Relaxed structures from a DFT study of Se on Ir's site in Ir (Fm-3m)

They can include metastable forms and reference structures, such as a clean host or a free molecule. Learned potentials proposed many of the starting structures, and made any amorphous part.

A periodic cell (Ir215Se), relaxed in r2SCAN:
216
Lattice="0 11.5368 11.5368 11.5368 0 11.5368 11.5368 11.5368 0" pbc="T T T"
Ir 3.864 3.865 0
Ir 5.775 5.775 0
Ir 7.677 7.676 0
Ir 3.848 1.925 1.923
Ir 5.769 3.844 1.924
Ir 1.928 3.854 1.928
Ir 3.845 5.769 1.924
Ir 7.692 5.766 1.926
Ir 5.767 7.691 1.926
Ir 9.613 7.689 1.924
Ir 7.689 9.611 1.925
Ir 9.59 11.517 1.947
Ir 11.537 13.483 1.956
Ir 1.923 1.925 3.848
Ir 5.769 1.925 3.844
Ir 3.847 3.845 3.847
Ir 7.691 3.845 3.846
Ir 1.924 5.769 3.845
Ir 5.768 5.768 3.847
Ir 9.611 5.766 3.845
Ir 3.846 7.691 3.846
Ir 7.691 7.69 3.846
Ir 5.767 9.611 3.846
Ir 9.611 9.611 3.848
Ir 11.537 11.527 3.83
Ir 9.614 13.462 3.848
Ir 3.862 0 3.862
Ir 0 3.865 3.864
Ir 11.537 7.676 3.86
Ir 7.675 11.537 3.862
Ir 5.768 0.002 5.768
Ir 3.844 1.925 5.769
Ir 7.693 1.925 5.768
Ir 1.924 3.844 5.769
Ir 5.768 3.846 5.768
Ir 9.613 3.844 5.767
Ir 0 5.775 5.775
Ir 3.847 5.768 5.768
Ir 7.69 5.768 5.768
Ir 11.537 5.775 5.762
Ir 1.926 7.691 5.767
Ir 5.768 7.69 5.768
Ir 9.611 7.691 5.77
Ir 13.463 7.691 5.77
Ir 3.846 9.611 5.767
Ir 7.691 9.611 5.77
Ir 11.537 9.614 5.768
Ir 15.383 9.611 5.77
Ir 5.768 11.538 5.768
Ir 9.615 11.536 5.768
Ir 13.459 11.536 5.768
Ir 7.693 13.461 5.769
Ir 11.537 13.458 5.768
Ir 9.613 15.381 5.769
Ir 7.675 0 7.675
Ir 5.768 1.925 7.693
Ir 9.614 1.925 7.688
Ir 3.846 3.845 7.691
Ir 7.69 3.845 7.69
Ir 11.537 3.865 7.673
Ir 1.926 5.766 7.692
Ir 5.768 5.768 7.69
Ir 9.612 5.769 7.691
Ir 13.461 5.769 7.691
Ir 0 7.676 7.677
Ir 3.846 7.69 7.691
Ir 7.691 7.691 7.691
Ir 11.537 7.693 7.692
Ir 15.383 7.691 7.691
Ir 1.925 9.611 7.689
Ir 5.77 9.611 7.691
Ir 9.614 9.614 7.691
Ir 13.46 9.614 7.691
Ir 17.304 9.611 7.691
Ir 3.862 11.537 7.675
Ir 7.692 11.537 7.692
Ir 11.537 11.537 7.692
Ir 15.382 11.537 7.692
Ir 5.769 13.461 7.693
Ir 9.614 13.459 7.691
Ir 13.459 13.459 7.691
Ir 7.691 15.382 7.691
Ir 11.537 15.381 7.692
Ir 9.611 17.303 7.692
Ir 7.688 1.925 9.614
Ir 5.767 3.844 9.613
Ir 9.609 3.854 9.609
Ir 13.465 3.854 9.609
Ir 3.845 5.766 9.611
Ir 7.691 5.769 9.612
Ir 11.537 5.769 9.614
Ir 15.382 5.769 9.612
Ir 1.924 7.689 9.613
Ir 5.77 7.691 9.611
Ir 9.614 7.692 9.614
Ir 13.46 7.692 9.614
Ir 17.304 7.691 9.611
Ir 3.848 9.611 9.611
Ir 7.691 9.614 9.614
Ir 11.537 9.614 9.614
Ir 15.382 9.614 9.614
Ir 1.947 11.517 9.59
Ir 5.768 11.536 9.615
Ir 9.614 11.537 9.614
Ir 13.46 11.537 9.614
Ir 17.305 11.536 9.615
Ir 3.848 13.462 9.614
Ir 7.691 13.459 9.614
Ir 11.537 13.459 9.614
Ir 15.382 13.459 9.614
Ir 5.769 15.381 9.613
Ir 9.614 15.382 9.614
Ir 13.459 15.382 9.614
Ir 7.692 17.303 9.611
Ir 11.537 17.304 9.615
Ir 9.613 19.226 9.613
Ir 11.537 21.122 9.595
Se 11.537 0.297 11.537
Ir 11.537 3.847 11.537
Ir 7.673 3.865 11.537
Ir 5.762 5.775 11.537
Ir 9.614 5.769 11.537
Ir 13.459 5.769 11.537
Ir 3.86 7.676 11.537
Ir 7.692 7.693 11.537
Ir 11.537 7.693 11.537
Ir 15.382 7.693 11.537
Ir 5.768 9.614 11.537
Ir 9.614 9.614 11.537
Ir 13.46 9.614 11.537
Ir 17.305 9.614 11.537
Ir 3.83 11.527 11.537
Ir 7.692 11.537 11.537
Ir 11.537 11.537 11.537
Ir 15.382 11.537 11.537
Ir 19.244 11.527 11.537
Ir 1.956 13.483 11.537
Ir 5.768 13.458 11.537
Ir 9.614 13.459 11.537
Ir 13.46 13.459 11.537
Ir 17.306 13.458 11.537
Ir 21.118 13.483 11.537
Ir 7.692 15.381 11.537
Ir 11.537 15.381 11.537
Ir 15.382 15.381 11.537
Ir 9.615 17.304 11.537
Ir 13.459 17.304 11.537
Ir 11.537 19.249 11.537
Ir 9.595 21.122 11.537
Ir 13.478 21.122 11.537
Ir 9.609 3.854 13.465
Ir 7.691 5.769 13.461
Ir 11.537 5.769 13.459
Ir 5.77 7.691 13.463
Ir 9.614 7.692 13.46
Ir 13.46 7.692 13.46
Ir 7.691 9.614 13.46
Ir 11.537 9.614 13.46
Ir 15.382 9.614 13.46
Ir 5.768 11.536 13.459
Ir 9.614 11.537 13.46
Ir 13.46 11.537 13.46
Ir 17.305 11.536 13.459
Ir 7.691 13.459 13.459
Ir 11.537 13.459 13.46
Ir 15.382 13.459 13.459
Ir 19.225 13.462 13.46
Ir 9.614 15.382 13.459
Ir 13.459 15.382 13.459
Ir 17.304 15.381 13.461
Ir 11.537 17.304 13.459
Ir 15.382 17.303 13.462
Ir 13.461 19.226 13.461
Ir 11.537 21.122 13.478
Ir 15.384 21.148 13.462
Ir 13.484 23.054 13.484
Ir 9.612 5.769 15.382
Ir 7.691 7.691 15.383
Ir 11.537 7.693 15.382
Ir 5.77 9.611 15.383
Ir 9.614 9.614 15.382
Ir 13.46 9.614 15.382
Ir 7.692 11.537 15.382
Ir 11.537 11.537 15.382
Ir 15.382 11.537 15.382
Ir 9.614 13.459 15.382
Ir 13.459 13.459 15.382
Ir 17.305 13.461 15.381
Ir 11.537 15.381 15.382
Ir 15.383 15.382 15.383
Ir 19.227 15.382 15.383
Ir 13.462 17.303 15.382
Ir 17.305 17.305 15.383
Ir 15.383 19.227 15.383
Ir 13.462 21.148 15.384
Ir 9.611 7.691 17.304
Ir 7.691 9.611 17.304
Ir 11.537 9.614 17.305
Ir 9.615 11.536 17.305
Ir 13.459 11.536 17.305
Ir 11.537 13.458 17.306
Ir 15.381 13.461 17.305
Ir 13.461 15.381 17.304
Ir 17.305 15.383 17.305
Ir 15.383 17.305 17.305
Ir 19.227 17.305 17.305
Ir 17.305 19.226 17.305
Ir 11.537 11.527 19.244
Ir 13.46 13.462 19.225
Ir 15.383 15.382 19.227
Ir 17.305 17.305 19.227
Ir 19.228 19.227 19.228
Ir 21.148 21.148 19.226
Ir 11.537 13.483 21.118
Ir 19.226 21.148 21.148
Ir 21.126 23.054 21.126
